Relaxed structures from a DFT study of the etch step (*O)2SiF2 + H2(g) → (*O)SiHF2 + *OH (H2 breaking the Si-O back bond; once the site has reacted with 1 HF) on α-cristobalite SiO2(101) with 4.9 single silanols per nm²

They can include metastable forms, forms that only their symmetry keeps from distorting, and reference structures, such as a clean host or a free molecule. Many lattices were held, and may come from another functional. Learned potentials proposed many of the starting structures, and made any amorphous part.

A slab (2 F, 18 H, 63 O and 32 Si atoms), relaxed in r2SCAN+rVV10 with the first 40 atoms held:
115
Lattice="12.8567 0 0 -2.0524 12.6918 0 0 0 25" pbc="T T F"
H 7.08 2.814 6
H 3.353 5.987 6
H -0.375 9.16 6
H 8.755 12.333 6
H 1.73 0.184 6.474
H 10.859 3.357 6.474
H 7.132 6.53 6.474
H 3.405 9.703 6.474
O 5.86 1.102 7.332
O 2.133 4.275 7.332
O 11.262 7.448 7.332
O 7.535 10.621 7.332
Si 6.589 2.542 7.355
Si 2.862 5.715 7.355
Si -0.866 8.888 7.355
Si 8.264 12.061 7.355
Si 2.254 0.295 7.843
O 9.267 0.518 7.774
Si 11.383 3.467 7.843
O 5.539 3.691 7.774
Si 7.656 6.64 7.843
O 1.812 6.864 7.774
Si 3.929 9.813 7.843
O 10.941 10.037 7.774
O 0 2.816 7.898
O 9.129 5.989 7.898
O 5.402 9.162 7.898
O 1.675 12.335 7.898
Si 5.232 0.017 8.345
O 2.383 1.84 8.29
Si 1.505 3.19 8.345
O 11.512 5.013 8.29
Si 10.634 6.363 8.345
O 7.785 8.186 8.29
Si 6.907 9.536 8.345
O 4.058 11.358 8.29
O 7.806 2.577 8.414
O 4.078 5.75 8.414
O 0.351 8.923 8.414
O 9.481 12.096 8.414
Si 10.777 11.237 8.85
Si 9.104 1.719 8.852
O 10.409 2.67 8.87
Si 5.379 4.892 8.852
O 6.679 5.85 8.862
Si 1.651 8.065 8.854
O 2.954 9.022 8.865
O -0.774 12.189 8.865
O 1.554 3.888 9.798
O 10.66 7.046 9.806
O 6.946 10.154 9.83
O 5.26 0.597 9.855
O 5.205 4.294 10.341
O 10.53 10.671 10.34
O 8.905 1.128 10.36
O 1.458 7.494 10.354
H 5.456 12.009 10.923
O 0.206 2.185 11.201
Si 0.904 3.643 11.248
O 9.112 5.475 11.197
Si 9.96 6.851 11.241
Si 4.521 0.439 11.291
O 5.41 8.588 11.336
Si 6.223 9.978 11.263
O 1.63 11.737 11.283
O 5.196 11.233 11.443
O 3.538 1.708 11.515
O -0.166 4.81 11.574
O 8.982 8.09 11.574
Si 9.511 1.473 11.834
Si 5.688 4.539 11.871
Si 1.916 7.709 11.895
Si 11.04 10.872 11.862
O 10.975 0.837 12.017
O -0.381 10.16 12.038
O 9.617 3.06 12.074
O 7.165 3.941 12.13
O 5.782 6.118 12.19
O 3.38 7.09 12.155
O -1.599 12.435 12.218
Si 12.524 1.147 12.326
Si 8.703 4.375 12.319
O 2.014 9.278 12.275
O 2.055 3.711 12.383
O 11.117 6.802 12.372
Si 4.925 7.47 12.419
O 7.372 10.037 12.402
Si 1.135 10.631 12.355
O 5.571 0.503 12.521
H 4.171 12.478 12.534
Si 3.354 2.796 12.708
Si -0.421 5.931 12.72
Si 8.701 9.177 12.75
O 4.644 3.761 12.831
O 0.848 6.928 12.832
O 8.541 0.77 12.918
O 9.967 10.179 12.855
O -0.131 1.823 13.794
O 8.967 4.994 13.8
O 1.278 11.337 13.817
O 5.115 8.033 13.923
H 0.773 1.782 14.145
O 2.983 2.041 14.104
H 9.885 4.969 14.113
O -0.795 5.197 14.128
O 8.351 8.418 14.145
H 6.02 8.172 14.231
H 3.486 1.243 14.309
H -0.385 4.342 14.307
H 8.748 7.554 14.305
Si 8.549 0.047 14.357
H 5.467 11.707 14.434
H 1.206 10.771 14.59
F 7.919 12.116 14.647
F 8.292 1.134 15.472

A slab (2 F, 18 H, 63 O and 32 Si atoms), relaxed in r2SCAN+rVV10 with the first 40 atoms held:
115
Lattice="12.8567 0 0 -2.0524 12.6918 0 0 0 25" pbc="T T F"
H 7.08 2.814 6
H 3.353 5.987 6
H -0.375 9.16 6
H 8.755 12.333 6
H 1.73 0.184 6.474
H 10.859 3.357 6.474
H 7.132 6.53 6.474
H 3.405 9.703 6.474
O 5.86 1.102 7.332
O 2.133 4.275 7.332
O 11.262 7.448 7.332
O 7.535 10.621 7.332
Si 6.589 2.542 7.355
Si 2.862 5.715 7.355
Si -0.866 8.888 7.355
Si 8.264 12.061 7.355
Si 2.254 0.294 7.843
O 9.266 0.518 7.774
Si 11.383 3.467 7.843
O 5.539 3.691 7.774
Si 7.656 6.64 7.843
O 1.812 6.864 7.774
Si 3.929 9.813 7.843
O 10.942 10.037 7.774
O 0 2.816 7.898
O 9.129 5.989 7.898
O 5.402 9.162 7.898
O 1.675 12.335 7.898
Si 5.232 0.017 8.345
O 2.383 1.84 8.29
Si 1.505 3.19 8.345
O 11.512 5.013 8.29
Si 10.634 6.363 8.345
O 7.785 8.186 8.29
Si 6.907 9.536 8.345
O 4.058 11.358 8.29
O 7.806 2.577 8.414
O 4.078 5.75 8.414
O 0.351 8.923 8.414
O 9.48 12.096 8.414
Si 10.776 11.238 8.849
Si 9.104 1.718 8.853
O 10.409 2.669 8.87
Si 5.379 4.892 8.853
O 6.678 5.851 8.862
Si 1.651 8.065 8.854
O 2.954 9.023 8.866
O -0.774 12.189 8.865
O 1.554 3.888 9.799
O 10.658 7.048 9.806
O 6.947 10.157 9.829
O 5.262 0.602 9.853
O 5.209 4.294 10.342
O 10.53 10.669 10.338
O 8.906 1.123 10.359
O 1.461 7.497 10.355
H 5.463 12.022 10.914
O 0.193 2.201 11.21
O 9.105 5.489 11.206
Si 9.957 6.863 11.242
Si 4.521 0.45 11.289
Si 0.902 3.654 11.25
O 5.407 8.604 11.344
Si 6.225 9.991 11.264
O 1.624 11.752 11.28
O 5.201 11.25 11.437
O 3.543 1.723 11.512
O -0.159 4.831 11.573
O 8.984 8.106 11.573
Si 9.511 1.477 11.832
Si 5.69 4.547 11.872
Si 1.92 7.721 11.894
Si 11.041 10.879 11.858
O 10.972 0.838 12.026
O -0.379 10.166 12.036
O 9.618 3.067 12.052
O 7.165 3.948 12.139
O 5.782 6.128 12.18
O 3.381 7.101 12.16
O -1.596 12.444 12.2
Si 12.522 1.152 12.329
Si 8.706 4.378 12.321
O 2.02 9.293 12.266
O 2.053 3.717 12.386
O 11.117 6.817 12.371
Si 4.928 7.479 12.421
O 7.374 10.053 12.402
Si 1.135 10.642 12.351
O 5.57 0.51 12.52
H 4.173 12.487 12.525
Si 3.355 2.806 12.708
Si -0.418 5.951 12.719
Si 8.702 9.192 12.749
O 4.643 3.775 12.833
O 0.848 6.95 12.835
O 8.536 0.791 12.922
O 9.97 10.192 12.857
O -0.128 1.808 13.803
O 8.981 4.977 13.807
O 1.278 11.343 13.815
O 5.123 8.031 13.929
H 0.778 1.773 14.147
O 2.988 2.045 14.102
H 9.902 4.962 14.108
O -0.794 5.222 14.129
O 8.346 8.437 14.145
H 6.03 8.171 14.233
H 3.494 1.249 14.303
H -0.35 4.393 14.341
H 8.774 7.595 14.333
Si 8.513 0.088 14.37
H 5.435 11.743 14.436
H 1.22 10.771 14.585
F 7.877 12.165 14.705
F 8.225 1.186 15.467
